Relaxed structures from a DFT study of the reaction N-Ta(NtBu)(NEt2)2* + NH3 → N-Ta(NtBu)(NH2)(NEt2)* + HNEt2 (co-reactant's ligand exchange; following N-H* + Ta(NtBu)(NEt2)3 → N-Ta(NtBu)(NEt2)2* + HNEt2; the grafted Ta is bonded to one NH of the surface) on β-Si3N4(0001) with 6.0 NH2 and 6.0 NH per nm²

They can include metastable forms and reference structures, such as a clean host or a free molecule. Learned potentials proposed many of the starting structures, and made any amorphous part.

A slab (C8H65N72Si45Ta), relaxed in r2SCAN+rVV10 with the first 60 atoms held:
191
Lattice="13.1581 0 0 -6.5791 11.3953 0 0 0 27.5" pbc="T T F"
H 10.907 0.976 6
H 6.859 1.361 6
H 1.971 1.461 6
H 4.328 4.775 6
H 0.28 5.159 6
H 8.55 5.26 6
H -2.251 8.573 6
H 6.859 8.958 6
H 1.971 9.058 6
H 4.546 1.866 6.36
H -0.657 2.727 6.36
H 9.268 3.005 6.359
H -2.033 5.664 6.36
H 5.922 6.525 6.36
H 2.69 6.803 6.359
H 4.546 9.463 6.36
H -0.657 10.323 6.36
H -3.89 10.602 6.359
N 8.772 0 7.197
Si 10.487 0.212 7.197
Si 7.731 1.378 7.197
Si 1.52 2.207 7.197
N -0.203 2.392 7.197
N 4.609 2.426 7.197
N 8.752 2.779 7.197
N 2.193 3.798 7.197
Si 3.908 4.011 7.197
Si 1.152 5.177 7.197
Si 8.099 6.006 7.197
N -1.97 6.225 7.197
N 6.376 6.19 7.197
N 2.173 6.577 7.197
N -4.386 7.597 7.197
Si -2.672 7.809 7.197
Si 7.731 8.975 7.197
Si 1.52 9.804 7.197
N -0.203 9.989 7.197
N 4.609 10.023 7.197
N -4.406 10.375 7.197
N 4.386 0 8.649
N 10.985 1.02 8.649
N 1.97 1.372 8.649
N 6.782 1.406 8.649
Si 5.059 1.591 8.649
Si -1.152 2.42 8.649
Si 9.251 3.586 8.649
N -2.193 3.798 8.649
N 4.406 4.818 8.649
N 0.203 5.205 8.649
N 8.549 5.171 8.649
Si -1.52 5.39 8.649
Si 5.427 6.218 8.649
Si 2.672 7.384 8.649
N 4.386 7.597 8.649
N -2.173 8.617 8.649
N 1.97 8.969 8.649
N 6.782 9.003 8.649
Si 5.059 9.188 8.649
Si -1.152 10.017 8.649
Si -3.908 11.183 8.649
Si 10.491 0.2 10.1
Si 7.74 1.389 10.098
Si 1.505 2.208 10.103
N -0.219 2.395 10.095
N 4.612 2.413 10.093
N 8.761 2.792 10.095
N 2.192 3.799 10.133
Si 3.913 3.998 10.101
Si 1.159 5.19 10.103
Si 8.086 6.007 10.102
N -1.961 6.211 10.096
N 6.36 6.19 10.096
N 2.184 6.591 10.097
N -4.387 7.597 10.13
Si -2.665 7.797 10.103
Si 7.738 8.987 10.101
Si 1.506 9.803 10.105
N -0.219 9.986 10.094
N 4.617 10.009 10.097
N -4.401 10.39 10.095
N 2.193 11.393 10.123
N 6.791 1.421 11.542
N 10.99 1.004 11.55
N 1.95 1.376 11.558
Si 5.076 1.582 11.551
Si -1.165 2.408 11.557
Si 9.243 3.602 11.559
N 4.41 4.8 11.557
N 0.218 5.224 11.561
N 8.534 5.178 11.556
Si -1.504 5.385 11.56
Si 5.419 6.205 11.558
Si 2.669 7.404 11.557
N -2.171 8.598 11.557
N 1.948 8.971 11.564
N 6.795 9.015 11.557
Si 5.076 9.186 11.559
Si -1.165 10.003 11.554
Si -3.913 11.198 11.556
N -2.195 11.393 11.643
N 10.963 3.798 11.653
N 4.389 7.597 11.657
N -0.16 2.415 12.94
N 4.569 2.446 12.935
N 8.73 2.737 12.941
N 6.424 6.214 12.941
N -2.01 6.252 12.942
N -0.165 10.014 12.935
N 4.566 10.059 12.942
N -4.404 10.322 12.941
Si 10.468 0.237 13.014
Si 7.712 1.364 13.008
Si 1.533 2.205 13.023
Si 3.9 4.01 13.012
Si 1.146 5.159 13.023
Si 8.122 6.006 13.022
N 2.196 6.518 12.952
Si -2.675 7.825 13.024
Si 7.728 8.958 13.016
Si 1.529 9.823 13.028
N 8.768 0.01 13.139
N 2.193 3.795 13.185
N -4.381 7.597 13.184
H 4.181 1.812 13.631
H 9.485 2.682 13.626
H -0.514 3.073 13.632
H -2.417 5.619 13.629
H 2.995 6.392 13.576
H 6.091 6.9 13.619
H 4.18 9.433 13.645
H -3.645 10.277 13.62
H -0.516 10.68 13.622
H 1.925 7.987 14.282
N 10.869 1.14 14.426
N 6.731 1.234 14.414
N 2.091 1.376 14.434
N 4.343 4.909 14.426
N 0.153 5.099 14.436
N 8.682 5.179 14.431
N -2.236 8.722 14.435
N 6.727 8.879 14.427
H 5.329 5.101 14.542
N 2.008 8.997 14.463
H 1.78 0.424 14.565
H 11.842 1.322 14.62
H 8.375 4.228 14.577
H -0.495 5.858 14.594
H -1.254 8.905 14.588
H 6.047 9.614 14.56
H 6.105 1.978 14.678
H 7.196 0.802 15.202
H 10.371 0.833 15.252
H 2.017 1.909 15.29
H 3.943 4.533 15.275
H 0.639 4.836 15.281
H 8.65 5.718 15.285
H -2.68 8.398 15.284
H 7.242 8.701 15.279
H 3.409 7.085 15.989
H 5.135 7.271 15.958
H 8.411 2.237 16.277
H 5.786 10.971 16.276
Ta 2.255 9.334 16.421
C 4.262 7.416 16.61
N 4.109 8.836 16.916
H 6.194 1.037 16.998
N 1.927 11.004 16.974
H 9.869 1.977 17.241
C 8.779 2.033 17.284
C 5.481 10.86 17.318
H 0.97 7.161 17.364
N 0.995 8.17 17.43
H 6.127 8.819 17.423
H 11.154 0.053 17.463
H 4.415 5.468 17.549
C 5.225 9.403 17.655
C 8.189 0.727 17.834
C 4.347 6.519 17.839
H 8.509 2.873 17.929
C 6.665 0.855 17.964
H 6.269 11.268 17.956
H 0.282 8.48 18.072
H 5.233 6.753 18.432
H -0.331 11.327 18.372
H 3.47 6.654 18.476
H 6.407 1.678 18.636
H 5.068 9.299 18.739
H 9.857 0.359 19.182
C 8.772 0.458 19.23
H 1.784 10.923 19.631
H 8.529 1.273 19.917

A slab (C8H65N72Si45Ta), relaxed in r2SCAN+rVV10 with the first 60 atoms held:
191
Lattice="13.1581 0 0 -6.5791 11.3953 0 0 0 27.5" pbc="T T F"
H 10.907 0.976 6
H 6.859 1.361 6
H 1.971 1.461 6
H 4.328 4.775 6
H 0.28 5.159 6
H 8.55 5.26 6
H -2.251 8.573 6
H 6.859 8.958 6
H 1.971 9.058 6
H 4.546 1.866 6.36
H -0.657 2.727 6.36
H 9.268 3.005 6.359
H -2.033 5.664 6.36
H 5.922 6.525 6.36
H 2.69 6.803 6.359
H 4.546 9.463 6.36
H -0.657 10.323 6.36
H -3.89 10.602 6.359
N 8.772 0 7.197
Si 10.487 0.212 7.197
Si 7.731 1.378 7.197
Si 1.52 2.207 7.197
N -0.203 2.392 7.197
N 4.609 2.426 7.197
N 8.752 2.779 7.197
N 2.193 3.798 7.197
Si 3.908 4.011 7.197
Si 1.152 5.177 7.197
Si 8.099 6.006 7.197
N -1.97 6.225 7.197
N 6.376 6.19 7.197
N 2.173 6.577 7.197
N -4.386 7.597 7.197
Si -2.672 7.809 7.197
Si 7.731 8.975 7.197
Si 1.52 9.804 7.197
N -0.203 9.989 7.197
N 4.609 10.023 7.197
N -4.406 10.375 7.197
N 4.386 0 8.649
N 10.985 1.02 8.649
N 1.97 1.372 8.649
N 6.782 1.406 8.649
Si 5.059 1.591 8.649
Si -1.152 2.42 8.649
Si 9.251 3.586 8.649
N -2.193 3.798 8.649
N 4.406 4.818 8.649
N 0.203 5.205 8.649
N 8.549 5.171 8.649
Si -1.52 5.39 8.649
Si 5.427 6.218 8.649
Si 2.672 7.384 8.649
N 4.386 7.597 8.649
N -2.173 8.617 8.649
N 1.97 8.969 8.649
N 6.782 9.003 8.649
Si 5.059 9.188 8.649
Si -1.152 10.017 8.649
Si -3.908 11.183 8.649
Si 10.491 0.2 10.1
Si 7.739 1.39 10.099
Si 1.506 2.209 10.101
N -0.219 2.393 10.094
N 4.615 2.414 10.095
N 8.761 2.792 10.095
N 2.193 3.8 10.13
Si 3.913 3.999 10.101
Si 1.159 5.191 10.1
Si 8.086 6.005 10.103
N -1.963 6.211 10.095
N 6.36 6.19 10.096
N 2.182 6.592 10.098
N -4.386 7.596 10.129
Si -2.666 7.796 10.103
Si 7.739 8.986 10.102
Si 1.506 9.804 10.106
N -0.22 9.987 10.094
N 4.616 10.008 10.096
N -4.4 10.389 10.095
N 2.192 11.393 10.125
N 6.795 1.422 11.548
N 4.384 0.003 11.646
N 10.99 1.002 11.551
N 1.955 1.379 11.555
Si 5.078 1.589 11.557
Si -1.163 2.405 11.556
Si 9.244 3.599 11.561
N 4.409 4.803 11.557
N 0.216 5.222 11.553
N 8.533 5.175 11.558
Si -1.506 5.383 11.557
Si 5.417 6.206 11.556
Si 2.664 7.403 11.562
N -2.171 8.601 11.557
N 1.947 8.973 11.569
N 6.795 9.011 11.556
Si 5.074 9.181 11.554
Si -1.167 10.007 11.553
Si -3.912 11.201 11.555
N 10.965 3.795 11.653
N 4.384 7.595 11.655
N -0.155 2.411 12.936
N 4.575 2.457 12.941
N 8.74 2.73 12.945
N -2.018 6.25 12.937
N 6.424 6.218 12.939
N -0.169 10.02 12.934
N 4.568 10.051 12.933
N -4.406 10.325 12.939
Si 10.475 0.228 13.014
Si 7.717 1.36 13.015
Si 1.539 2.208 13.019
Si 3.901 4.022 13.018
Si 1.143 5.156 13.013
Si 8.12 6.007 13.022
N 2.176 6.526 12.954
Si -2.677 7.826 13.023
Si 7.727 8.96 13.015
Si 1.522 9.821 13.031
N 8.773 0.004 13.15
N 2.197 3.799 13.181
N -4.384 7.599 13.187
H 4.184 1.823 13.636
H 9.497 2.677 13.628
H -0.506 3.07 13.629
H -2.435 5.617 13.619
H 2.957 6.43 13.604
H 6.08 6.887 13.626
H -3.651 10.284 13.622
H -0.515 10.691 13.619
H 4.231 9.427 13.66
N 10.905 1.111 14.428
N 6.727 1.234 14.416
N 2.104 1.383 14.431
N 4.336 4.934 14.431
N 0.131 5.073 14.406
N 8.681 5.18 14.431
H 1.765 8.007 14.394
N -2.232 8.717 14.437
N 6.732 8.904 14.44
H -0.538 5.817 14.542
N 1.948 9.011 14.502
H 1.788 0.435 14.576
H 11.885 1.277 14.602
H 8.379 4.227 14.572
H 5.323 5.111 14.561
H -1.252 8.919 14.578
H 6.116 9.694 14.587
H 6.092 1.977 14.662
H 7.19 0.819 15.216
H 10.424 0.784 15.259
H 2.047 1.926 15.281
H 3.92 4.572 15.279
H 0.612 4.843 15.262
H 8.636 5.716 15.287
H -2.664 8.391 15.291
H 7.279 8.726 15.274
H 8.478 2.394 16.02
H 4.826 8.496 16.112
Ta 2.367 9.534 16.389
H 2.289 6.79 16.73
N 4.309 9.18 16.652
H 10.048 2.211 16.808
H -0.19 6.298 16.785
N 2.028 11.22 16.906
C 8.973 2.27 16.984
H 6.374 1.337 17.161
H 4.947 9.704 17.231
H 0.789 5.019 17.536
H 8.779 3.158 17.591
C 0.472 6.062 17.619
C 1.684 6.988 17.629
H -1.037 9.768 17.598
C 8.46 1.02 17.709
N 1.351 8.409 17.664
H -1.396 8.083 17.978
C 6.978 1.218 18.062
C -0.965 9.003 18.373
H -0.1 6.152 18.544
H 2.328 6.732 18.485
H 6.597 0.357 18.613
H 6.852 2.109 18.682
H 10.323 0.692 18.762
C 0.493 8.811 18.775
C 9.269 0.845 19.003
H -1.565 9.326 19.23
H 0.869 9.749 19.189
H 9.186 1.728 19.641
H 0.57 8.067 19.579
H 2.337 11.372 19.564

A slab (C8H65N72Si45Ta), relaxed in r2SCAN+rVV10 with the first 60 atoms held:
191
Lattice="13.1581 0 0 -6.5791 11.3953 0 0 0 27.5" pbc="T T F"
H 10.907 0.976 6
H 6.859 1.361 6
H 1.971 1.461 6
H 4.328 4.775 6
H 0.28 5.159 6
H 8.55 5.26 6
H -2.251 8.573 6
H 6.859 8.958 6
H 1.971 9.058 6
H 4.546 1.866 6.36
H -0.657 2.727 6.36
H 9.268 3.005 6.359
H -2.033 5.664 6.36
H 5.922 6.525 6.36
H 2.69 6.803 6.359
H 4.546 9.463 6.36
H -0.657 10.323 6.36
H -3.89 10.602 6.359
N 8.772 0 7.197
Si 10.487 0.212 7.197
Si 7.731 1.378 7.197
Si 1.52 2.207 7.197
N -0.203 2.392 7.197
N 4.609 2.426 7.197
N 8.752 2.779 7.197
N 2.193 3.798 7.197
Si 3.908 4.011 7.197
Si 1.152 5.177 7.197
Si 8.099 6.006 7.197
N -1.97 6.225 7.197
N 6.376 6.19 7.197
N 2.173 6.577 7.197
N -4.386 7.597 7.197
Si -2.672 7.809 7.197
Si 7.731 8.975 7.197
Si 1.52 9.804 7.197
N -0.203 9.989 7.197
N 4.609 10.023 7.197
N -4.406 10.375 7.197
N 4.386 0 8.649
N 10.985 1.02 8.649
N 1.97 1.372 8.649
N 6.782 1.406 8.649
Si 5.059 1.591 8.649
Si -1.152 2.42 8.649
Si 9.251 3.586 8.649
N -2.193 3.798 8.649
N 4.406 4.818 8.649
N 0.203 5.205 8.649
N 8.549 5.171 8.649
Si -1.52 5.39 8.649
Si 5.427 6.218 8.649
Si 2.672 7.384 8.649
N 4.386 7.597 8.649
N -2.173 8.617 8.649
N 1.97 8.969 8.649
N 6.782 9.003 8.649
Si 5.059 9.188 8.649
Si -1.152 10.017 8.649
Si -3.908 11.183 8.649
Si 10.491 0.2 10.101
Si 7.739 1.389 10.099
Si 1.505 2.209 10.102
N -0.219 2.393 10.095
N 4.616 2.415 10.095
N 8.761 2.792 10.095
N 2.193 3.8 10.131
Si 3.913 3.999 10.102
Si 1.159 5.19 10.101
Si 8.086 6.005 10.103
N -1.963 6.21 10.095
N 6.36 6.19 10.096
N 2.182 6.592 10.097
N -4.386 7.596 10.13
Si -2.665 7.797 10.102
Si 7.739 8.986 10.1
Si 1.506 9.802 10.107
N -0.219 9.986 10.093
N 4.616 10.009 10.096
N -4.4 10.389 10.094
N 2.193 11.393 10.126
N 6.795 1.42 11.548
N 4.385 0.003 11.643
N 10.988 1.002 11.553
N 1.953 1.378 11.556
Si 5.079 1.588 11.556
Si -1.164 2.405 11.557
Si 9.242 3.598 11.561
N 4.408 4.803 11.558
N 0.215 5.219 11.553
N 8.531 5.174 11.558
Si -1.506 5.383 11.557
Si 5.417 6.207 11.557
Si 2.665 7.403 11.56
N -2.171 8.601 11.555
N 1.946 8.972 11.569
N 6.795 9.011 11.555
Si 5.075 9.183 11.556
Si -1.166 10.007 11.552
Si -3.91 11.201 11.553
N 10.963 3.796 11.653
N 4.385 7.596 11.657
N -0.157 2.413 12.937
N 4.573 2.456 12.94
N 8.737 2.728 12.945
N 6.424 6.219 12.94
N -2.015 6.251 12.937
N 2.179 6.519 12.949
N -0.169 10.02 12.932
N 4.573 10.057 12.936
N -4.4 10.322 12.936
Si 10.474 0.231 13.018
Si 7.716 1.356 13.016
Si 1.537 2.206 13.02
Si 3.899 4.021 13.017
Si 1.14 5.155 13.015
Si 8.12 6.006 13.022
Si -2.676 7.825 13.02
Si 7.733 8.958 13.009
Si 1.522 9.814 13.036
N 8.773 -0.001 13.159
N 2.194 3.797 13.185
N -4.383 7.596 13.183
H 4.179 1.822 13.633
H 9.494 2.675 13.628
H -0.507 3.075 13.628
H -2.425 5.62 13.624
H 2.962 6.422 13.598
H 6.08 6.887 13.627
H -3.639 10.273 13.613
H -0.516 10.691 13.617
H 4.241 9.434 13.666
N 10.896 1.126 14.428
N 6.727 1.228 14.416
N 2.101 1.377 14.429
N 4.335 4.931 14.432
N 0.135 5.078 14.414
N 8.679 5.179 14.432
H 1.774 7.981 14.358
N -2.239 8.724 14.43
N 6.742 8.918 14.437
N 1.949 8.984 14.491
H 1.799 0.422 14.558
H 11.875 1.305 14.599
H 8.376 4.226 14.573
H 5.322 5.111 14.557
H -0.518 5.833 14.57
H -1.259 8.93 14.569
H 6.137 9.722 14.561
H 6.095 1.971 14.669
H 7.182 0.798 15.212
H 10.42 0.808 15.264
H 2.03 1.908 15.285
H 3.928 4.558 15.28
H 0.622 4.827 15.261
H 8.631 5.715 15.287
H -2.67 8.395 15.282
H 7.301 8.771 15.269
H 4.972 8.666 16.039
H 8.476 2.263 16.159
H 2.639 6.757 16.391
Ta 2.438 9.462 16.377
N 4.414 9.352 16.537
H 5.021 10.01 17.001
N 1.972 11.076 17.001
H 6.271 1.187 17.061
H 9.967 2.033 17.081
H 0.349 5.853 17.103
C 8.881 2.111 17.16
H 1.708 4.724 17.3
C 2.267 6.809 17.428
C 1.278 5.669 17.644
N 1.693 8.138 17.643
C 8.295 0.849 17.809
H 8.648 2.991 17.766
C 6.783 1.022 18.01
H 3.15 6.653 18.065
H 6.36 0.126 18.468
H 6.58 1.874 18.663
H 1.035 5.549 18.701
C 1.036 8.335 18.926
H 0.617 9.342 18.919
H 0.187 7.645 19.027
H 10.03 0.49 19.058
C 8.957 0.652 19.181
H 1.956 11.177 19.685
H 8.808 1.529 19.817
H 2.827 8.839 20.03
C 1.966 8.173 20.123
H 2.339 7.151 20.212
H 1.44 8.414 21.049

A slab (C8H65N72Si45Ta), relaxed in r2SCAN+rVV10 with the first 60 atoms held:
191
Lattice="13.1581 0 0 -6.5791 11.3953 0 0 0 27.5" pbc="T T F"
H 10.907 0.976 6
H 6.859 1.361 6
H 1.971 1.461 6
H 4.328 4.775 6
H 0.28 5.159 6
H 8.55 5.26 6
H -2.251 8.573 6
H 6.859 8.958 6
H 1.971 9.058 6
H 4.546 1.866 6.36
H -0.657 2.727 6.36
H 9.268 3.005 6.359
H -2.033 5.664 6.36
H 5.922 6.525 6.36
H 2.69 6.803 6.359
H 4.546 9.463 6.36
H -0.657 10.323 6.36
H -3.89 10.602 6.359
N 8.772 0 7.197
Si 10.487 0.212 7.197
Si 7.731 1.378 7.197
Si 1.52 2.207 7.197
N -0.203 2.392 7.197
N 4.609 2.426 7.197
N 8.752 2.779 7.197
N 2.193 3.798 7.197
Si 3.908 4.011 7.197
Si 1.152 5.177 7.197
Si 8.099 6.006 7.197
N -1.97 6.225 7.197
N 6.376 6.19 7.197
N 2.173 6.577 7.197
N -4.386 7.597 7.197
Si -2.672 7.809 7.197
Si 7.731 8.975 7.197
Si 1.52 9.804 7.197
N -0.203 9.989 7.197
N 4.609 10.023 7.197
N -4.406 10.375 7.197
N 4.386 0 8.649
N 10.985 1.02 8.649
N 1.97 1.372 8.649
N 6.782 1.406 8.649
Si 5.059 1.591 8.649
Si -1.152 2.42 8.649
Si 9.251 3.586 8.649
N -2.193 3.798 8.649
N 4.406 4.818 8.649
N 0.203 5.205 8.649
N 8.549 5.171 8.649
Si -1.52 5.39 8.649
Si 5.427 6.218 8.649
Si 2.672 7.384 8.649
N 4.386 7.597 8.649
N -2.173 8.617 8.649
N 1.97 8.969 8.649
N 6.782 9.003 8.649
Si 5.059 9.188 8.649
Si -1.152 10.017 8.649
Si -3.908 11.183 8.649
Si 10.491 0.2 10.1
Si 7.74 1.389 10.098
Si 1.505 2.208 10.103
N -0.219 2.395 10.096
N 4.612 2.413 10.093
N 8.761 2.792 10.095
N 2.192 3.799 10.132
Si 3.913 3.998 10.1
Si 1.159 5.19 10.103
Si 8.086 6.007 10.102
N -1.961 6.211 10.096
N 6.36 6.19 10.095
N 2.183 6.591 10.097
N -4.387 7.597 10.13
Si -2.665 7.797 10.103
Si 7.738 8.987 10.101
Si 1.506 9.803 10.105
N -0.219 9.986 10.094
N 4.617 10.009 10.097
N -4.401 10.39 10.095
N 2.193 11.393 10.124
N 6.792 1.421 11.543
N 10.99 1.004 11.551
N 1.95 1.376 11.558
Si 5.076 1.582 11.551
Si -1.165 2.408 11.557
Si 9.243 3.602 11.559
N 4.41 4.8 11.556
N 0.218 5.224 11.561
N 8.533 5.178 11.557
Si -1.505 5.385 11.56
Si 5.418 6.205 11.557
Si 2.669 7.404 11.557
N -2.171 8.598 11.557
N 1.948 8.971 11.565
N 6.795 9.015 11.557
Si 5.075 9.186 11.559
Si -1.165 10.003 11.554
Si -3.912 11.198 11.556
N -2.195 11.393 11.643
N 10.963 3.798 11.653
N 4.388 7.597 11.656
N -0.16 2.415 12.94
N 4.569 2.444 12.934
N 8.731 2.738 12.942
N 6.423 6.216 12.941
N -2.011 6.252 12.942
N -0.165 10.015 12.935
N 4.565 10.058 12.941
N -4.403 10.323 12.94
Si 10.468 0.236 13.015
Si 7.713 1.364 13.009
Si 1.534 2.204 13.022
Si 3.899 4.009 13.01
Si 1.146 5.158 13.023
Si 8.121 6.007 13.022
N 2.196 6.517 12.951
Si -2.676 7.824 13.024
Si 7.728 8.959 13.016
Si 1.528 9.823 13.029
N 8.768 0.01 13.141
N 2.193 3.795 13.184
N -4.382 7.597 13.183
H 4.179 1.811 13.63
H 9.485 2.683 13.627
H -0.513 3.073 13.632
H -2.416 5.62 13.631
H 2.995 6.393 13.576
H 6.09 6.901 13.618
H 4.18 9.431 13.644
H -3.644 10.276 13.619
H -0.517 10.68 13.623
H 1.919 7.985 14.279
N 10.872 1.138 14.427
N 6.731 1.235 14.414
N 2.092 1.375 14.433
N 4.343 4.906 14.425
N 0.154 5.099 14.437
N 8.677 5.182 14.436
N -2.237 8.721 14.435
N 6.726 8.882 14.426
H 5.33 5.098 14.539
N 2.005 8.994 14.463
H 1.783 0.423 14.562
H 11.845 1.322 14.618
H 8.368 4.232 14.578
H -0.493 5.859 14.594
H -1.254 8.903 14.589
H 6.048 9.619 14.558
H 6.104 1.979 14.677
H 7.195 0.804 15.203
H 10.376 0.832 15.256
H 2.015 1.908 15.289
H 3.946 4.525 15.274
H 0.645 4.844 15.282
H 8.624 5.723 15.288
H -2.681 8.397 15.283
H 7.242 8.707 15.278
H 5.116 7.255 15.927
H 3.389 7.079 15.967
H 8.419 2.216 16.292
H 5.759 10.97 16.301
Ta 2.254 9.318 16.424
C 4.248 7.395 16.587
N 4.107 8.812 16.913
H 6.192 1.02 16.985
N 1.922 10.982 16.994
H 9.868 1.945 17.266
C 8.779 2.009 17.301
H 0.955 7.14 17.34
C 5.479 10.828 17.346
N 0.991 8.147 17.423
H 6.133 8.785 17.381
H 11.154 0.014 17.527
H 4.402 5.433 17.494
C 5.235 9.361 17.647
C 8.177 0.707 17.846
C 4.336 6.479 17.802
H 8.51 2.851 17.944
C 6.651 0.84 17.957
H 6.279 11.22 17.978
H 0.283 8.455 18.072
H 3.46 6.604 18.442
H 5.223 6.703 18.395
H -0.352 11.315 18.363
H 6.387 1.666 18.623
H 5.098 9.226 18.73
H 9.825 0.335 19.218
C 8.74 0.441 19.251
H 1.74 10.913 19.653
H 8.493 1.262 19.929

A slab (C8H65N72Si45Ta), relaxed in r2SCAN+rVV10 with the first 60 atoms held:
191
Lattice="13.1581 0 0 -6.5791 11.3953 0 0 0 27.5" pbc="T T F"
H 10.907 0.976 6
H 6.859 1.361 6
H 1.971 1.461 6
H 4.328 4.775 6
H 0.28 5.159 6
H 8.55 5.26 6
H -2.251 8.573 6
H 6.859 8.958 6
H 1.971 9.058 6
H 4.546 1.866 6.36
H -0.657 2.727 6.36
H 9.268 3.005 6.359
H -2.033 5.664 6.36
H 5.922 6.525 6.36
H 2.69 6.803 6.359
H 4.546 9.463 6.36
H -0.657 10.323 6.36
H -3.89 10.602 6.359
N 8.772 0 7.197
Si 10.487 0.212 7.197
Si 7.731 1.378 7.197
Si 1.52 2.207 7.197
N -0.203 2.392 7.197
N 4.609 2.426 7.197
N 8.752 2.779 7.197
N 2.193 3.798 7.197
Si 3.908 4.011 7.197
Si 1.152 5.177 7.197
Si 8.099 6.006 7.197
N -1.97 6.225 7.197
N 6.376 6.19 7.197
N 2.173 6.577 7.197
N -4.386 7.597 7.197
Si -2.672 7.809 7.197
Si 7.731 8.975 7.197
Si 1.52 9.804 7.197
N -0.203 9.989 7.197
N 4.609 10.023 7.197
N -4.406 10.375 7.197
N 4.386 0 8.649
N 10.985 1.02 8.649
N 1.97 1.372 8.649
N 6.782 1.406 8.649
Si 5.059 1.591 8.649
Si -1.152 2.42 8.649
Si 9.251 3.586 8.649
N -2.193 3.798 8.649
N 4.406 4.818 8.649
N 0.203 5.205 8.649
N 8.549 5.171 8.649
Si -1.52 5.39 8.649
Si 5.427 6.218 8.649
Si 2.672 7.384 8.649
N 4.386 7.597 8.649
N -2.173 8.617 8.649
N 1.97 8.969 8.649
N 6.782 9.003 8.649
Si 5.059 9.188 8.649
Si -1.152 10.017 8.649
Si -3.908 11.183 8.649
Si 10.491 0.2 10.101
Si 7.74 1.39 10.098
Si 1.505 2.209 10.102
N -0.22 2.394 10.096
N 4.613 2.413 10.093
N 8.762 2.793 10.096
N 2.191 3.8 10.132
Si 3.912 3.998 10.1
Si 1.158 5.19 10.103
Si 8.086 6.006 10.103
N -1.961 6.21 10.097
N 6.36 6.189 10.096
N 2.182 6.591 10.098
N -4.386 7.597 10.13
Si -2.665 7.797 10.102
Si 7.739 8.987 10.1
Si 1.506 9.803 10.105
N -0.219 9.986 10.093
N 4.617 10.008 10.097
N -4.401 10.39 10.094
N 2.193 11.393 10.124
N 6.793 1.423 11.543
N 4.385 0 11.64
N 10.99 1.001 11.554
N 1.95 1.378 11.557
Si 5.077 1.584 11.551
Si -1.165 2.406 11.558
Si 9.243 3.601 11.561
N 4.409 4.801 11.556
N 0.218 5.224 11.562
N 8.532 5.177 11.558
Si -1.505 5.385 11.56
Si 5.418 6.204 11.556
Si 2.668 7.404 11.558
N -2.171 8.599 11.556
N 1.948 8.972 11.566
N 6.796 9.014 11.556
Si 5.076 9.183 11.557
Si -1.165 10.004 11.552
Si -3.911 11.201 11.554
N 10.963 3.797 11.655
N 4.388 7.595 11.655
N -0.161 2.412 12.941
N 4.568 2.447 12.934
N 8.733 2.735 12.946
N 6.422 6.216 12.941
N -2.012 6.253 12.941
N -0.166 10.018 12.931
N 4.567 10.051 12.938
N -4.401 10.325 12.937
Si 10.472 0.228 13.018
Si 7.713 1.362 13.009
Si 1.534 2.206 13.022
Si 3.898 4.011 13.01
Si 1.145 5.16 13.024
Si 8.12 6.009 13.023
N 2.192 6.521 12.953
Si -2.676 7.826 13.023
Si 7.73 8.963 13.013
Si 1.527 9.824 13.029
N 8.77 0.01 13.141
N 2.192 3.797 13.184
N -4.384 7.599 13.184
H 4.177 1.813 13.629
H 9.487 2.682 13.631
H -0.517 3.065 13.637
H -2.417 5.621 13.631
H 2.986 6.405 13.585
H 6.083 6.895 13.621
H -3.643 10.278 13.618
H -0.518 10.683 13.618
H 4.207 9.426 13.655
H 1.882 7.995 14.311
N 10.89 1.105 14.442
N 6.722 1.228 14.408
N 2.095 1.377 14.432
N 4.34 4.908 14.426
N 0.153 5.101 14.438
N 8.676 5.184 14.436
N -2.237 8.723 14.434
N 6.738 8.901 14.433
H 5.327 5.095 14.55
N 1.981 9.005 14.477
H 1.787 0.424 14.563
H 11.865 1.279 14.633
H 8.37 4.232 14.579
H -0.495 5.86 14.596
H -1.254 8.908 14.585
H 6.102 9.671 14.594
H 6.095 1.972 14.668
H 7.182 0.795 15.199
H 10.386 0.795 15.264
H 2.02 1.91 15.287
H 3.932 4.53 15.271
H 0.64 4.841 15.284
H 8.626 5.723 15.288
H -2.675 8.396 15.284
H 7.27 8.694 15.268
H 5.041 7.473 15.744
H 3.364 7.101 16.033
H 8.41 2.283 16.119
Ta 2.182 9.376 16.435
C 4.272 7.487 16.529
N 1.946 11.076 16.947
H 6.227 1.123 17.032
H 9.916 2.057 17.016
N 4.018 8.862 16.951
C 8.83 2.122 17.112
H 6.069 9.176 17.192
H 4.719 5.502 17.256
H 5.068 10.616 17.294
H 0.801 7.269 17.417
N 0.856 8.279 17.443
C 4.649 6.52 17.646
C 5.12 9.563 17.588
H 8.599 2.992 17.732
C 8.268 0.85 17.759
C 6.755 0.994 17.977
H 5.624 6.772 18.068
H 0.167 8.631 18.09
H 6.363 0.098 18.463
H 3.911 6.54 18.451
H 6.54 1.856 18.614
H 10.023 0.568 18.999
C 8.943 0.662 19.124
C 5.13 9.478 19.113
H 5.304 8.462 19.465
H 4.172 9.811 19.512
H 5.914 10.119 19.523
H 1.992 11.152 19.609
H 8.744 1.516 19.777
